Relaxed structures: Fm-3m ScSb(100) on R-3m Bi(01-15)

6 cells of ScSb(100) on 3 of Bi(01-15), with [01-1] along [12-3-1]; the film is strained by +4.5% and −3.8% in the plane and +0.2% along its normal. The learned potential PET-MAD placed the film on the substrate, for up to three pairs of terminations. DFT then relaxed up to 6 Å on each side of the interface, with the rest of the substrate held and the rest of the film rigid, and the same atoms of each slab alone.

The interface (36 Bi, 24 Sb and 24 Sc atoms), relaxed in r2SCAN+rVV10:
84
Lattice="2.2618 7.6662 0 -13.5711 0 0 0 0 35.84" pbc="T T F"
Bi -9.055 3.532 6.749
Bi -4.532 3.532 6.749
Bi -0.008 3.532 6.749
Bi -11.318 1.682 7.585
Bi -6.794 1.682 7.585
Bi -2.27 1.682 7.585
Bi -11.319 6.756 8.692
Bi -6.795 6.756 8.692
Bi -2.272 6.756 8.692
Bi -9.058 4.879 9.464
Bi -4.534 4.879 9.464
Bi -0.01 4.879 9.464
Bi -11.316 2.368 10.644
Bi -6.792 2.368 10.644
Bi -2.269 2.368 10.644
Bi -9.054 0.45 11.412
Bi -4.53 0.45 11.412
Bi -0.006 0.45 11.412
Bi -9.037 5.782 12.912
Bi 0.021 5.823 12.926
Bi -4.529 5.771 12.962
Bi -2.246 3.907 13.727
Bi -11.316 3.947 13.82
Bi -6.826 3.925 13.842
Bi -9.032 1.361 14.595
Bi -4.503 1.353 14.732
Bi 0.045 1.372 14.655
Bi -9.038 7.22 15.582
Bi -4.574 7.221 15.631
Bi 0.023 7.219 15.619
Bi -2.185 4.761 16.695
Bi -11.24 4.701 16.856
Bi -6.835 4.745 16.904
Bi 0.023 2.788 17.318
Bi -9.042 2.635 17.374
Bi -4.503 2.859 17.386
Sb -9.377 7.357 19.934
Sb -2.246 0.944 20.003
Sb -5.219 6.097 20.009
Sb -1.084 4.808 20.103
Sb -6.396 2.208 20.167
Sb -10.553 3.556 20.212
Sc -7.851 4.806 20.222
Sc 1.558 6.083 20.24
Sc -9.035 0.995 20.251
Sc 0.391 2.203 20.309
Sc -3.73 3.511 20.299
Sc -2.606 7.335 20.314
Sc -2.222 0.961 23.034
Sc -5.246 6.074 23.036
Sc -9.383 7.351 23.016
Sb -9.016 0.958 23.134
Sc -6.376 2.246 23.081
Sc -10.517 3.522 23.108
Sb -7.877 4.808 23.115
Sc -1.093 4.792 23.072
Sb 1.546 6.082 23.123
Sb 0.413 2.235 23.162
Sb -3.731 3.516 23.159
Sb -2.603 7.35 23.153
Sb -2.226 0.962 25.988
Sb -6.372 2.24 25.988
Sb -10.519 3.518 25.988
Sb -1.095 4.795 25.988
Sb -5.242 6.073 25.988
Sb -9.388 7.351 25.988
Sc -9.009 0.961 26.082
Sc 0.415 2.238 26.082
Sc -3.731 3.516 26.082
Sc -7.878 4.794 26.082
Sc 1.546 6.071 26.082
Sc -2.6 7.349 26.082
Sc -2.226 0.969 28.809
Sc -6.373 2.247 28.809
Sc -10.52 3.524 28.809
Sc -1.096 4.802 28.809
Sc -5.242 6.08 28.809
Sc -9.389 7.357 28.809
Sb -9.011 0.967 29.106
Sb 0.414 2.244 29.106
Sb -3.733 3.522 29.106
Sb -7.879 4.8 29.106
Sb 1.545 6.078 29.106
Sb -2.602 7.355 29.106

The strained slab of Fm-3m ScSb(100) alone (24 Sb and 24 Sc atoms), relaxed in r2SCAN+rVV10:
48
Lattice="2.2618 7.6662 0 -13.5711 0 0 0 0 22.4" pbc="T T F"
Sb -2.225 0.965 6.687
Sb -6.372 2.243 6.687
Sb -10.518 3.52 6.687
Sb -1.094 4.798 6.687
Sb -5.241 6.076 6.687
Sb -9.387 7.354 6.687
Sc -9.01 0.965 6.955
Sc 0.414 2.243 6.955
Sc -3.732 3.521 6.955
Sc -7.88 4.799 6.955
Sc 1.545 6.076 6.955
Sc -2.602 7.354 6.955
Sc -2.224 0.962 9.678
Sc -6.371 2.24 9.678
Sc -10.517 3.517 9.678
Sc -1.094 4.795 9.678
Sc -5.24 6.073 9.678
Sc -9.387 7.351 9.678
Sb -9.01 0.962 9.8
Sb 0.415 2.24 9.8
Sb -3.732 3.517 9.8
Sb -7.879 4.795 9.8
Sb 1.545 6.073 9.8
Sb -2.601 7.351 9.8
Sb -2.224 0.959 12.632
Sb -6.371 2.237 12.632
Sb -10.518 3.514 12.632
Sb -1.093 4.792 12.632
Sb -5.24 6.07 12.632
Sb -9.387 7.347 12.632
Sc -9.007 0.957 12.726
Sc 0.417 2.235 12.726
Sc -3.73 3.513 12.726
Sc -7.877 4.79 12.726
Sc 1.548 6.068 12.726
Sc -2.599 7.346 12.726
Sc -2.225 0.966 15.453
Sc -6.372 2.243 15.453
Sc -10.518 3.521 15.453
Sc -1.094 4.799 15.453
Sc -5.241 6.076 15.453
Sc -9.387 7.354 15.453
Sb -9.009 0.963 15.749
Sb 0.415 2.241 15.749
Sb -3.731 3.519 15.749
Sb -7.878 4.797 15.749
Sb 1.546 6.074 15.749
Sb -2.6 7.352 15.749
